Relaxed structures from a DFT study of these cases, among others:
- the reaction AlBr2* + F* + HBr(g) → AlBr3* + HF(g) at a top Al atom (originally bonded to 5 F) on α-AlF3(01-12) at its fivefold site
- the reaction AlBr3* → Al vacancy + AlBr3(g) at a top Al atom (originally bonded to 5 F) on α-AlF3(01-12) at its fivefold site
- the reaction Al* + 3 F* → Al vacancy + AlF3(g) at a top Al atom (originally bonded to 5 F) on α-AlF3(01-12) at its fivefold site
- the reaction Al* + 3 F* + 3 HBr(g) → Al vacancy + AlBr3(g) + 3 HF(g) at a top Al atom (originally bonded to 5 F) on α-AlF3(01-12) at its fivefold site
- the vacancy left by removing a top Al atom (originally bonded to 5 F) and 3 F on α-AlF3(01-12) at its fivefold site
- the etch reaction AlF3(s) + 3 HBr(g) → AlBr3(g) + 3 HF(g) of bulk AlF3 (R-3c)
- gaseous AlBr3
- the reaction AlBr2* + F* + SiBr4(g) → AlBr3* + SiFBr3(g) at a top Al atom (originally bonded to 5 F) on α-AlF3(01-12) at its fivefold site

They can include metastable forms and reference structures, such as a clean host or a free molecule. Learned potentials proposed many of the starting structures, and made any amorphous part.

A slab (Al48Br3F141), relaxed in r2SCAN+rVV10 with the first 56 atoms held:
192
Lattice="13.872 0 0 0.5614 13.8607 0 0 0 30" pbc="T T F"
F 6.68 0.451 6
F 13.616 0.451 6.001
F 3.353 3.916 6
F 10.285 3.914 6.001
F 6.958 7.379 6.001
F 13.898 7.383 6
F 3.633 10.847 6
F 10.57 10.849 6
F 1.965 0.369 7.363
F 8.901 0.369 7.363
F 3.991 1.794 7.396
F 10.927 1.794 7.397
F 5.574 3.834 7.363
F 12.509 3.834 7.362
F 0.663 5.26 7.395
F 7.6 5.259 7.396
F 2.246 7.3 7.363
F 9.181 7.299 7.362
F 4.272 8.725 7.396
F 11.207 8.725 7.395
F 5.854 10.765 7.363
F 12.791 10.765 7.363
F 0.944 12.19 7.396
F 7.88 12.19 7.396
Al 0.153 0.141 7.579
Al 7.089 0.141 7.579
Al 3.762 3.606 7.579
Al 10.697 3.606 7.58
Al 0.434 7.072 7.579
Al 7.37 7.071 7.579
Al 4.042 10.536 7.579
Al 10.978 10.537 7.579
Al 3.605 0.18 7.966
Al 10.541 0.18 7.967
Al 0.277 3.646 7.966
Al 7.214 3.645 7.967
Al 3.886 7.111 7.966
Al 10.822 7.111 7.965
Al 0.559 10.576 7.966
Al 7.494 10.576 7.966
F 6.93 1.913 8.076
F 13.866 1.913 8.076
F 2.002 3.298 8.083
F 8.938 3.297 8.086
F 3.603 5.378 8.076
F 10.539 5.378 8.075
F 5.611 6.763 8.085
F 12.546 6.763 8.082
F 7.211 8.843 8.075
F 14.147 8.843 8.077
F 2.283 10.227 8.084
F 9.219 10.228 8.083
F 3.883 12.308 8.076
F 10.819 12.308 8.077
F 5.891 13.693 8.084
F 12.827 13.693 8.084
F 4.124 3.346 9.439
F 11.056 3.345 9.442
F 0.822 6.794 9.417
F 7.74 6.811 9.415
F 4.424 10.269 9.421
F 1.108 13.731 9.412
F 11.328 10.307 9.496
F 8.019 13.758 9.454
F 3.314 0.616 9.618
F 10.219 0.566 9.61
F 6.837 4.045 9.604
F 13.843 4.099 9.599
F 3.571 7.532 9.616
F 10.49 7.575 9.595
F 7.225 10.98 9.627
F 14.131 11 9.617
F 9.022 4.078 10.797
F 11.223 5.488 10.772
F 5.472 0.614 10.932
F 12.403 0.588 10.856
F 0.681 2.023 10.869
F 2.114 4.059 10.928
F 4.26 5.481 10.906
F 5.73 7.547 10.884
F 12.681 7.525 10.857
F 0.973 8.936 10.865
F 7.889 8.936 10.915
F 2.424 11.003 10.871
F 4.568 12.419 10.878
F 7.587 2.017 10.973
F 9.367 10.975 11.017
F 11.512 12.406 11.02
Al 0.28 0.272 11.117
Al 0.553 7.21 11.124
Al 7.487 7.207 11.131
Al 4.169 10.677 11.137
Al 7.223 0.259 11.203
Al 3.876 3.743 11.154
Al 10.776 3.776 11.231
Al 10.68 0.298 11.323
Al 0.374 3.751 11.305
Al 7.351 3.768 11.308
Al 4.019 7.222 11.349
Al 10.954 7.169 11.287
Al 11.118 10.649 11.289
Al 3.758 0.284 11.351
Al 0.714 10.666 11.351
Al 7.637 10.665 11.381
F 10.403 2.028 11.575
F 3.491 2.052 11.631
F 12.543 3.398 11.582
F 7.055 5.524 11.564
F 14.038 5.51 11.618
F 2.268 6.883 11.614
F 9.2 6.862 11.585
F 3.763 8.979 11.62
F 5.874 10.337 11.597
F 12.857 10.312 11.623
F 7.368 12.416 11.61
F 14.337 12.438 11.615
F 2.561 13.824 11.601
F 9.513 13.792 11.625
F 5.589 3.447 11.656
F 10.736 8.912 11.662
F 13.854 0.769 12.848
F 3.539 4.207 12.924
F 10.506 4.213 12.85
F 7.173 7.597 12.897
F 14.116 7.659 12.871
F 3.883 11.154 12.875
F 6.988 0.601 12.959
F 7.76 3.664 13.039
F 11.369 6.761 12.99
F 4.139 0.03 13.072
F 11.129 0.167 13.08
F 0.697 3.501 13.091
F 4.407 6.931 13.071
F 1.145 10.356 13.052
F 7.937 10.383 13.109
F 10.908 11.026 13.057
F 9.33 7.606 14.32
F 1.32 12.524 14.295
F 2.155 0.677 14.359
F 4.266 2.208 14.446
F 2.399 7.594 14.383
F 11.477 8.903 14.367
F 4.572 9.083 14.383
F 13.017 11.033 14.352
Al 0.437 0.365 14.462
F 9.147 0.702 14.463
F 1.009 5.599 14.49
Al 0.661 7.363 14.517
Al 4.268 10.826 14.529
F 6.004 11.053 14.509
F 8.209 12.53 14.483
Al 3.978 3.922 14.561
F 5.72 4.24 14.555
Al 7.597 7.37 14.551
Al 7.346 0.392 14.702
F 7.889 5.622 14.73
Al 11.119 7.229 14.672
Al 10.852 0.239 14.828
F 7.005 2.142 14.786
Al 0.63 3.81 14.831
Al 7.476 3.866 14.786
Al 3.892 0.399 14.902
Al 4.156 7.37 14.888
Al 11.301 10.664 14.868
Al 0.844 10.795 14.889
F 12.905 6.987 15.048
F 9.528 10.411 15.046
Al 7.798 10.795 14.955
F 13.229 13.854 14.993
F 5.641 0.068 15.085
F 0.297 2.02 15.103
F 5.942 7.021 15.089
F 2.656 10.449 15.082
F 4.092 12.475 15.127
F 2.339 3.581 15.24
F 3.795 5.558 15.153
F 0.534 8.988 15.164
F 7.443 8.973 15.197
F 11.038 12.476 15.197
F 9.133 3.383 15.303
F 13.267 4.238 15.82
F 10.642 6.253 15.912
F 11.684 10.288 16.446
F 0.682 11.363 16.442
F 3.546 0.861 16.467
F 3.852 7.763 16.476
F 7.509 11.194 16.548
Br 11.142 1.736 16.61
F 7.296 3.801 16.593
Al 8.845 2.863 17.015
Br 7.814 0.691 17.212
Br 9.458 3.902 18.89

A slab (Al48Br3F141), relaxed in r2SCAN+rVV10 with the first 56 atoms held:
192
Lattice="13.872 0 0 0.5614 13.8607 0 0 0 30" pbc="T T F"
F 6.68 0.451 6
F 13.616 0.451 6.001
F 3.353 3.916 6
F 10.285 3.914 6.001
F 6.958 7.379 6.001
F 13.898 7.383 6
F 3.633 10.847 6
F 10.57 10.849 6
F 1.965 0.369 7.363
F 8.901 0.369 7.363
F 3.991 1.794 7.396
F 10.927 1.794 7.397
F 5.574 3.834 7.363
F 12.509 3.834 7.362
F 0.663 5.26 7.395
F 7.6 5.259 7.396
F 2.246 7.3 7.363
F 9.181 7.299 7.362
F 4.272 8.725 7.396
F 11.207 8.725 7.395
F 5.854 10.765 7.363
F 12.791 10.765 7.363
F 0.944 12.19 7.396
F 7.88 12.19 7.396
Al 0.153 0.141 7.579
Al 7.089 0.141 7.579
Al 3.762 3.606 7.579
Al 10.697 3.606 7.58
Al 0.434 7.072 7.579
Al 7.37 7.071 7.579
Al 4.042 10.536 7.579
Al 10.978 10.537 7.579
Al 3.605 0.18 7.966
Al 10.541 0.18 7.967
Al 0.277 3.646 7.966
Al 7.214 3.645 7.967
Al 3.886 7.111 7.966
Al 10.822 7.111 7.965
Al 0.559 10.576 7.966
Al 7.494 10.576 7.966
F 6.93 1.913 8.076
F 13.866 1.913 8.076
F 2.002 3.298 8.083
F 8.938 3.297 8.086
F 3.603 5.378 8.076
F 10.539 5.378 8.075
F 5.611 6.763 8.085
F 12.546 6.763 8.082
F 7.211 8.843 8.075
F 14.147 8.843 8.077
F 2.283 10.227 8.084
F 9.219 10.228 8.083
F 3.883 12.308 8.076
F 10.819 12.308 8.077
F 5.891 13.693 8.084
F 12.827 13.693 8.084
F 4.106 3.365 9.45
F 0.82 6.801 9.419
F 7.744 6.81 9.419
F 4.422 10.268 9.415
F 1.108 13.732 9.411
F 8.032 13.742 9.437
F 11.055 3.347 9.455
F 11.325 10.3 9.498
F 3.294 0.613 9.609
F 10.199 0.581 9.601
F 6.888 4.052 9.611
F 13.843 4.093 9.603
F 3.574 7.516 9.62
F 10.49 7.572 9.598
F 7.222 10.982 9.626
F 14.122 11.002 9.617
F 12.4 0.587 10.833
F 9.045 4.071 10.85
F 11.225 5.487 10.8
F 5.472 0.605 10.886
F 0.689 2.024 10.884
F 7.623 2.005 10.949
F 2.109 4.069 10.919
F 5.735 7.537 10.882
F 12.677 7.53 10.857
F 0.966 8.948 10.874
F 7.881 8.932 10.92
F 2.413 11.013 10.866
F 4.565 12.417 10.854
F 4.268 5.476 10.968
F 9.364 10.973 11.019
F 11.501 12.402 10.995
Al 0.28 0.279 11.114
Al 0.552 7.215 11.125
Al 7.485 7.194 11.136
Al 4.16 10.682 11.127
Al 7.22 0.261 11.167
Al 3.867 3.736 11.199
Al 3.755 0.282 11.33
Al 10.676 0.293 11.289
Al 7.366 3.748 11.34
Al 0.389 3.759 11.319
Al 10.794 3.77 11.255
Al 10.954 7.173 11.29
Al 11.113 10.649 11.287
Al 4.019 7.224 11.355
Al 0.708 10.678 11.353
Al 7.629 10.664 11.373
F 3.474 2.029 11.615
F 10.418 2.015 11.592
F 5.601 3.367 11.569
F 12.56 3.39 11.589
F 7.08 5.506 11.584
F 14.033 5.518 11.622
F 2.264 6.895 11.619
F 9.202 6.871 11.595
F 3.756 8.991 11.599
F 5.867 10.346 11.598
F 12.85 10.323 11.632
F 7.372 12.421 11.606
F 14.324 12.448 11.617
F 2.554 13.811 11.601
F 9.509 13.789 11.623
F 10.736 8.918 11.674
F 13.822 0.779 12.85
F 6.953 0.643 12.914
F 10.563 4.18 12.894
F 7.176 7.597 12.906
F 14.098 7.677 12.866
F 3.865 11.172 12.861
F 4.169 0.005 13.037
F 11.144 0.124 13.036
F 3.456 4.133 12.956
F 11.357 6.781 13.003
F 0.709 3.524 13.119
F 7.826 3.601 13.093
F 4.422 7.018 13.071
F 1.126 10.401 13.067
F 7.936 10.383 13.1
F 10.905 11.039 13.068
F 5.693 4.501 13.722
F 2.163 0.696 14.276
F 4.346 2.205 14.319
F 2.393 7.678 14.339
F 9.125 0.737 14.406
F 9.308 7.54 14.395
F 11.433 8.905 14.444
F 4.562 9.144 14.411
F 12.992 11.057 14.376
F 8.212 12.549 14.411
F 1.253 12.576 14.363
Al 0.442 0.426 14.462
F 1.071 5.642 14.474
Al 0.672 7.388 14.505
Al 4.254 10.88 14.519
F 5.997 11.098 14.474
Al 7.319 0.398 14.619
Al 4.179 3.967 14.602
Al 7.56 7.379 14.566
Al 10.836 0.285 14.739
Al 7.051 3.93 14.726
Al 11.122 7.208 14.692
Al 3.904 0.464 14.835
F 6.992 2.139 14.81
F 7.746 5.61 14.767
Al 0.799 3.853 14.86
Al 4.129 7.419 14.884
Al 11.282 10.693 14.884
Al 0.826 10.816 14.911
Al 7.778 10.82 14.923
F 12.625 0.141 15.033
F 12.918 6.988 15.038
F 5.65 0.068 15.08
F 0.368 2.056 15.13
F 3.829 5.635 15.074
F 5.916 7.108 15.141
F 2.638 10.513 15.085
F 9.513 10.468 15.052
F 4.089 12.529 15.106
F 0.513 9.009 15.165
F 7.455 9.006 15.186
F 11.037 12.555 15.22
F 2.482 3.604 15.276
F 5.563 3.878 15.864
F 10.7 6.178 15.911
F 13.509 4.265 15.955
Br 11.064 2.249 16.145
F 8.228 3.677 16.121
F 3.545 0.931 16.397
F 3.78 7.811 16.467
F 11.642 10.377 16.48
F 0.647 11.341 16.477
F 7.489 11.266 16.508
Br 7.893 0.478 17.186
Al 8.957 2.549 17.236
Br 9.22 3.447 19.238

A slab (Al48Br3F141), relaxed in r2SCAN+rVV10 with the first 56 atoms held:
192
Lattice="13.872 0 0 0.5614 13.8607 0 0 0 30" pbc="T T F"
F 6.68 0.451 6
F 13.616 0.451 6.001
F 3.353 3.916 6
F 10.285 3.914 6.001
F 6.958 7.379 6.001
F 13.898 7.383 6
F 3.633 10.847 6
F 10.57 10.849 6
F 1.965 0.369 7.363
F 8.901 0.369 7.363
F 3.991 1.794 7.396
F 10.927 1.794 7.397
F 5.574 3.834 7.363
F 12.509 3.834 7.362
F 0.663 5.26 7.395
F 7.6 5.259 7.396
F 2.246 7.3 7.363
F 9.181 7.299 7.362
F 4.272 8.725 7.396
F 11.207 8.725 7.395
F 5.854 10.765 7.363
F 12.791 10.765 7.363
F 0.944 12.19 7.396
F 7.88 12.19 7.396
Al 0.153 0.141 7.579
Al 7.089 0.141 7.579
Al 3.762 3.606 7.579
Al 10.697 3.606 7.58
Al 0.434 7.072 7.579
Al 7.37 7.071 7.579
Al 4.042 10.536 7.579
Al 10.978 10.537 7.579
Al 3.605 0.18 7.966
Al 10.541 0.18 7.967
Al 0.277 3.646 7.966
Al 7.214 3.645 7.967
Al 3.886 7.111 7.966
Al 10.822 7.111 7.965
Al 0.559 10.576 7.966
Al 7.494 10.576 7.966
F 6.93 1.913 8.076
F 13.866 1.913 8.076
F 2.002 3.298 8.083
F 8.938 3.297 8.086
F 3.603 5.378 8.076
F 10.539 5.378 8.075
F 5.611 6.763 8.085
F 12.546 6.763 8.082
F 7.211 8.843 8.075
F 14.147 8.843 8.077
F 2.283 10.227 8.084
F 9.219 10.228 8.083
F 3.883 12.308 8.076
F 10.819 12.308 8.077
F 5.891 13.693 8.084
F 12.827 13.693 8.084
F 11.093 3.328 9.377
F 4.113 3.371 9.45
F 0.794 6.798 9.43
F 7.738 6.809 9.429
F 4.418 10.271 9.412
F 1.092 13.748 9.423
F 8.044 13.746 9.415
F 11.318 10.291 9.475
F 3.282 0.618 9.606
F 10.221 0.589 9.612
F 6.99 4.074 9.628
F 13.832 4.075 9.613
F 10.518 7.443 9.64
F 3.565 7.509 9.619
F 7.202 11.001 9.616
F 14.118 11.003 9.613
F 5.464 0.622 10.832
F 2.4 11.009 10.85
F 4.559 12.426 10.847
F 12.39 0.606 10.868
F 0.672 2.032 10.897
F 7.657 2.03 10.895
F 2.118 4.07 10.92
F 5.719 7.523 10.875
F 12.644 7.472 10.899
F 0.937 8.936 10.877
F 7.862 8.944 10.904
F 11.496 12.403 10.942
F 9.134 4.076 11.041
F 4.27 5.475 10.971
F 9.343 10.998 10.963
Al 0.276 0.273 11.142
Al 7.206 0.283 11.125
Al 10.854 3.673 11.053
F 11.184 5.4 11.064
Al 4.146 10.689 11.128
Al 3.875 3.739 11.209
Al 0.535 7.212 11.15
Al 7.465 7.212 11.152
Al 3.753 0.284 11.331
Al 10.675 0.253 11.332
Al 0.418 3.756 11.341
Al 11.093 10.659 11.27
Al 7.362 3.744 11.38
Al 4.003 7.226 11.363
Al 10.933 7.195 11.407
Al 0.693 10.674 11.358
Al 7.619 10.684 11.363
F 10.414 2.043 11.542
F 5.616 3.355 11.54
F 3.479 2.032 11.612
F 12.528 3.397 11.57
F 7.1 5.497 11.613
F 14.024 5.497 11.624
F 2.249 6.886 11.615
F 9.174 6.876 11.62
F 10.69 8.938 11.629
F 3.748 8.993 11.591
F 12.831 10.318 11.603
F 5.857 10.363 11.586
F 14.311 12.449 11.614
F 7.362 12.459 11.598
F 2.555 13.816 11.603
F 9.484 13.824 11.619
F 6.879 0.783 12.842
F 13.836 0.793 12.865
F 7.124 7.631 12.903
F 14.073 7.647 12.886
F 3.845 11.19 12.851
F 4.197 0.025 13.036
F 3.489 4.126 12.961
F 1.135 10.395 13.048
F 10.868 11.082 12.998
F 11.074 0.121 13.058
F 0.693 3.527 13.131
F 7.859 3.537 13.117
F 11.285 6.842 13.104
F 4.393 7.021 13.075
F 7.937 10.4 13.071
F 5.738 4.392 13.728
Br 11.255 2.97 14.158
F 2.17 0.684 14.276
F 11.436 8.984 14.306
F 13 11.096 14.289
F 1.235 12.596 14.348
F 8.147 12.591 14.311
F 9.028 0.722 14.434
F 4.377 2.206 14.355
F 9.233 7.536 14.394
F 2.338 7.644 14.355
F 4.503 9.152 14.4
F 5.974 11.095 14.421
Al 0.428 0.442 14.498
Al 7.281 0.433 14.484
F 1.013 5.633 14.503
Al 4.232 10.891 14.515
Al 4.218 3.966 14.626
Al 0.599 7.39 14.551
Al 7.505 7.441 14.581
F 7.644 5.662 14.732
Al 7.122 3.916 14.793
Al 11.282 10.735 14.836
Al 10.81 0.399 14.853
Al 3.902 0.468 14.859
Al 0.792 3.852 14.903
Al 11.03 7.346 14.928
Al 4.078 7.435 14.9
Al 0.787 10.838 14.905
Al 7.771 10.861 14.905
F 7.071 2.114 15.007
F 9.499 10.525 15.021
F 5.682 0.108 15.112
F 12.625 0.234 15.063
F 3.87 5.633 15.074
F 12.859 6.985 15.108
F 2.613 10.545 15.075
F 4.108 12.542 15.11
F 11.04 12.58 15.087
F 0.439 2.073 15.171
F 10.605 5.536 15.189
F 5.868 7.184 15.165
F 0.478 9.029 15.153
F 7.418 9.072 15.18
F 2.499 3.632 15.272
F 8.636 3.801 15.793
F 5.646 3.92 15.904
F 13.491 4.254 16.003
Al 10.38 4.041 16.136
F 3.538 0.943 16.412
F 11.708 10.473 16.415
F 10.674 7.718 16.5
F 3.706 7.818 16.476
F 0.631 11.377 16.463
F 7.454 11.386 16.453
Br 10.464 1.378 16.991
Br 10.762 4.701 18.223

A slab (Al48Br3F141), relaxed in r2SCAN+rVV10 with the first 56 atoms held:
192
Lattice="13.872 0 0 0.5614 13.8607 0 0 0 30" pbc="T T F"
F 6.68 0.451 6
F 13.616 0.451 6.001
F 3.353 3.916 6
F 10.285 3.914 6.001
F 6.958 7.379 6.001
F 13.898 7.383 6
F 3.633 10.847 6
F 10.57 10.849 6
F 1.965 0.369 7.363
F 8.901 0.369 7.363
F 3.991 1.794 7.396
F 10.927 1.794 7.397
F 5.574 3.834 7.363
F 12.509 3.834 7.362
F 0.663 5.26 7.395
F 7.6 5.259 7.396
F 2.246 7.3 7.363
F 9.181 7.299 7.362
F 4.272 8.725 7.396
F 11.207 8.725 7.395
F 5.854 10.765 7.363
F 12.791 10.765 7.363
F 0.944 12.19 7.396
F 7.88 12.19 7.396
Al 0.153 0.141 7.579
Al 7.089 0.141 7.579
Al 3.762 3.606 7.579
Al 10.697 3.606 7.58
Al 0.434 7.072 7.579
Al 7.37 7.071 7.579
Al 4.042 10.536 7.579
Al 10.978 10.537 7.579
Al 3.605 0.18 7.966
Al 10.541 0.18 7.967
Al 0.277 3.646 7.966
Al 7.214 3.645 7.967
Al 3.886 7.111 7.966
Al 10.822 7.111 7.965
Al 0.559 10.576 7.966
Al 7.494 10.576 7.966
F 6.93 1.913 8.076
F 13.866 1.913 8.076
F 2.002 3.298 8.083
F 8.938 3.297 8.086
F 3.603 5.378 8.076
F 10.539 5.378 8.075
F 5.611 6.763 8.085
F 12.546 6.763 8.082
F 7.211 8.843 8.075
F 14.147 8.843 8.077
F 2.283 10.227 8.084
F 9.219 10.228 8.083
F 3.883 12.308 8.076
F 10.819 12.308 8.077
F 5.891 13.693 8.084
F 12.827 13.693 8.084
F 11.076 3.335 9.42
F 0.831 6.797 9.422
F 7.747 6.803 9.421
F 4.426 10.263 9.417
F 1.091 13.748 9.438
F 8.044 13.716 9.413
F 4.086 3.36 9.456
F 11.335 10.313 9.496
F 3.286 0.602 9.612
F 10.238 0.566 9.626
F 6.831 4.082 9.59
F 13.86 4.073 9.617
F 3.595 7.507 9.629
F 10.476 7.626 9.572
F 7.222 10.989 9.625
F 14.138 10.993 9.623
F 9.006 4.045 10.682
F 11.252 5.528 10.652
F 5.466 0.586 10.842
F 7.611 1.999 10.85
F 12.699 7.549 10.832
F 12.401 0.596 10.912
F 0.652 2.025 10.949
F 5.759 7.513 10.921
F 0.984 8.935 10.894
F 7.883 8.928 10.91
F 2.424 10.998 10.874
F 4.567 12.406 10.861
F 2.103 4.051 10.972
F 4.27 5.462 10.977
F 9.37 10.976 11.008
F 11.491 12.413 11.037
Al 7.216 0.267 11.116
Al 0.565 7.21 11.131
Al 7.513 7.183 11.14
Al 4.169 10.671 11.132
Al 0.278 0.269 11.16
Al 3.868 3.72 11.211
Al 10.751 3.827 11.154
Al 10.974 7.186 11.228
Al 3.759 0.267 11.335
Al 7.363 3.732 11.293
Al 11.124 10.656 11.288
Al 10.677 0.314 11.366
Al 0.372 3.758 11.356
Al 4.034 7.208 11.367
Al 0.719 10.667 11.366
Al 7.641 10.665 11.365
F 5.607 3.345 11.542
F 3.485 2.01 11.629
F 10.415 2.071 11.593
F 12.51 3.481 11.602
F 7.127 5.489 11.609
F 14.038 5.521 11.633
F 2.274 6.889 11.631
F 9.235 6.877 11.575
F 3.779 8.975 11.608
F 5.88 10.347 11.598
F 12.862 10.317 11.625
F 7.386 12.435 11.611
F 14.337 12.432 11.638
F 2.563 13.805 11.616
F 9.488 13.831 11.638
F 10.748 8.915 11.653
F 10.324 4.484 12.667
F 6.9 0.747 12.846
F 13.852 0.74 12.92
F 11.401 6.782 12.932
F 7.278 7.602 12.93
F 14.079 7.638 12.893
F 3.87 11.157 12.868
F 7.85 3.471 13.034
F 3.514 4.105 12.978
F 4.782 13.851 13.043
F 11.099 0.101 13.11
F 4.451 6.994 13.082
F 1.148 10.361 13.075
F 7.964 10.367 13.081
F 10.915 10.976 13.066
F 0.696 3.513 13.171
F 5.774 4.396 13.704
F 2.207 0.605 14.292
F 2.399 7.611 14.325
F 8.192 12.547 14.336
F 4.429 2.169 14.354
Br 11.555 2.766 14.426
F 4.563 9.112 14.415
F 13.014 10.957 14.37
F 6.014 11.052 14.427
F 1.262 12.521 14.397
Al 0.468 0.377 14.538
Al 7.331 0.397 14.475
F 9.081 0.67 14.469
F 1.053 5.601 14.511
Al 0.677 7.336 14.525
F 11.395 8.813 14.464
Al 4.27 10.849 14.521
Al 4.278 3.934 14.614
Al 11.147 7.1 14.612
Al 7.558 7.37 14.603
Al 7.184 3.86 14.701
F 7.712 5.609 14.699
F 9.36 7.418 14.685
Al 3.95 0.427 14.856
Al 10.87 0.356 14.91
Al 0.866 3.787 14.934
Al 4.134 7.392 14.892
Al 11.294 10.69 14.884
Al 0.838 10.766 14.925
Al 7.792 10.824 14.898
F 7.127 2.076 14.99
F 9.52 10.475 15.044
F 5.732 0.069 15.115
F 3.923 5.599 15.085
F 12.877 6.92 15.092
F 2.658 10.484 15.095
F 4.158 12.491 15.13
F 12.69 0.114 15.168
F 0.527 2.007 15.224
F 5.928 7.131 15.182
F 0.528 8.938 15.191
F 7.497 9.004 15.178
F 11.106 12.518 15.152
F 2.573 3.593 15.284
F 10.785 5.525 15.336
F 8.739 3.745 15.685
F 5.734 3.882 15.867
F 13.695 4.237 16.141
Al 10.435 3.841 16.184
F 3.589 0.898 16.412
F 3.746 7.779 16.466
F 11.643 10.304 16.467
F 0.653 11.252 16.5
F 7.481 11.292 16.466
Br 10.342 1.249 17.104
Br 10.688 4.67 18.248

A slab (Al48Br3F141), relaxed in r2SCAN+rVV10 with the first 56 atoms held:
192
Lattice="13.872 0 0 0.5614 13.8607 0 0 0 30" pbc="T T F"
F 6.68 0.451 6
F 13.616 0.451 6.001
F 3.353 3.916 6
F 10.285 3.914 6.001
F 6.958 7.379 6.001
F 13.898 7.383 6
F 3.633 10.847 6
F 10.57 10.849 6
F 1.965 0.369 7.363
F 8.901 0.369 7.363
F 3.991 1.794 7.396
F 10.927 1.794 7.397
F 5.574 3.834 7.363
F 12.509 3.834 7.362
F 0.663 5.26 7.395
F 7.6 5.259 7.396
F 2.246 7.3 7.363
F 9.181 7.299 7.362
F 4.272 8.725 7.396
F 11.207 8.725 7.395
F 5.854 10.765 7.363
F 12.791 10.765 7.363
F 0.944 12.19 7.396
F 7.88 12.19 7.396
Al 0.153 0.141 7.579
Al 7.089 0.141 7.579
Al 3.762 3.606 7.579
Al 10.697 3.606 7.58
Al 0.434 7.072 7.579
Al 7.37 7.071 7.579
Al 4.042 10.536 7.579
Al 10.978 10.537 7.579
Al 3.605 0.18 7.966
Al 10.541 0.18 7.967
Al 0.277 3.646 7.966
Al 7.214 3.645 7.967
Al 3.886 7.111 7.966
Al 10.822 7.111 7.965
Al 0.559 10.576 7.966
Al 7.494 10.576 7.966
F 6.93 1.913 8.076
F 13.866 1.913 8.076
F 2.002 3.298 8.083
F 8.938 3.297 8.086
F 3.603 5.378 8.076
F 10.539 5.378 8.075
F 5.611 6.763 8.085
F 12.546 6.763 8.082
F 7.211 8.843 8.075
F 14.147 8.843 8.077
F 2.283 10.227 8.084
F 9.219 10.228 8.083
F 3.883 12.308 8.076
F 10.819 12.308 8.077
F 5.891 13.693 8.084
F 12.827 13.693 8.084
F 11.07 3.356 9.443
F 0.813 6.803 9.414
F 7.735 6.816 9.448
F 4.422 10.267 9.418
F 11.357 10.282 9.432
F 1.094 13.735 9.425
F 8.036 13.71 9.417
F 4.096 3.365 9.498
F 3.301 0.595 9.62
F 10.203 0.6 9.6
F 6.837 4.091 9.587
F 13.887 4.083 9.614
F 3.593 7.513 9.62
F 10.509 7.576 9.604
F 7.191 10.993 9.62
F 14.11 11.003 9.615
F 9.046 4.076 10.746
F 7.61 1.995 10.809
F 11.248 5.516 10.826
F 5.471 0.584 10.883
F 12.394 0.587 10.874
F 0.675 2.012 10.914
F 5.752 7.52 10.933
F 12.679 7.561 10.87
F 7.884 8.944 10.908
F 0.947 8.952 10.873
F 2.405 10.998 10.87
F 9.353 10.996 10.904
F 4.56 12.399 10.868
F 11.49 12.423 10.913
F 4.269 5.46 10.971
Al 0.281 0.273 11.139
Al 7.216 0.27 11.125
F 2.127 4.048 11.057
Al 0.55 7.208 11.122
Al 4.159 10.667 11.134
Al 11.099 10.673 11.147
Al 10.785 3.792 11.231
Al 7.503 7.198 11.196
Al 10.669 0.312 11.3
Al 3.9 3.725 11.289
Al 7.379 3.741 11.253
Al 0.381 3.752 11.342
Al 10.964 7.202 11.323
Al 0.7 10.673 11.345
Al 3.757 0.261 11.357
Al 4.024 7.203 11.353
Al 7.63 10.667 11.356
F 10.408 2.029 11.598
F 5.655 3.389 11.635
F 12.535 3.404 11.573
F 7.12 5.482 11.626
F 14.021 5.518 11.618
F 2.258 6.892 11.593
F 9.229 6.882 11.602
F 3.762 8.977 11.59
F 10.722 8.981 11.636
F 5.876 10.355 11.62
F 12.815 10.362 11.623
F 7.39 12.437 11.618
F 14.32 12.434 11.622
F 2.555 13.799 11.614
F 9.494 13.808 11.622
F 3.509 2.003 11.651
F 10.465 4.223 12.842
F 13.812 0.712 12.887
F 6.96 0.765 12.881
F 7.911 3.361 12.936
F 14.122 7.668 12.86
F 3.832 11.135 12.868
F 10.809 11.156 12.918
F 7.291 7.655 12.952
F 11.055 0.063 13.066
F 0.625 3.484 13.121
F 3.684 4.089 13.06
F 4.385 6.977 13.051
F 11.353 6.966 13.06
F 1.082 10.386 13.074
F 8.032 10.396 13.074
F 4.754 13.802 13.06
F 7.929 5.574 14.224
F 2.139 0.611 14.297
F 8.101 12.53 14.33
F 4.294 2.08 14.355
F 5.896 4.169 14.361
F 2.395 7.638 14.378
F 4.543 9.09 14.386
F 5.999 11.034 14.417
F 12.94 11.034 14.4
F 1.255 12.502 14.433
Al 0.422 0.374 14.513
Al 7.295 0.403 14.533
F 1.038 5.593 14.479
Al 0.689 7.325 14.49
F 9.395 7.621 14.518
F 11.499 9.063 14.542
Al 4.254 10.809 14.512
Al 7.578 3.853 14.575
Al 11.213 10.805 14.555
F 9.058 0.483 14.687
Al 7.623 7.314 14.675
Al 10.883 0.316 14.799
Al 11.148 7.277 14.838
Al 3.887 0.41 14.888
Al 0.662 3.795 14.86
Al 4.125 3.822 14.878
Al 4.149 7.327 14.873
Al 0.844 10.756 14.911
Al 7.749 10.796 14.89
F 7.273 2.124 15.049
F 3.807 5.584 15.049
F 12.919 6.946 14.993
F 5.921 7.01 14.977
F 12.65 0.001 15.091
F 0.488 8.961 15.131
F 7.458 9.025 15.141
F 2.63 10.471 15.115
F 9.586 10.537 15.111
F 4.142 12.451 15.11
F 5.708 0.131 15.175
F 0.302 2 15.156
F 2.324 3.532 15.226
F 10.656 5.564 15.209
F 11.143 12.471 15.268
F 10.989 1.836 15.419
F 8.824 3.92 15.798
F 13.278 4.257 15.817
F 4.667 3.572 16.437
F 3.457 0.741 16.457
F 3.883 7.784 16.457
F 0.488 11.171 16.485
F 7.526 11.282 16.469
Al 9.832 5.202 16.732
Br 7.83 6.447 17.101
Br 11.062 7.577 17.235
Br 10.66 3.972 18.384
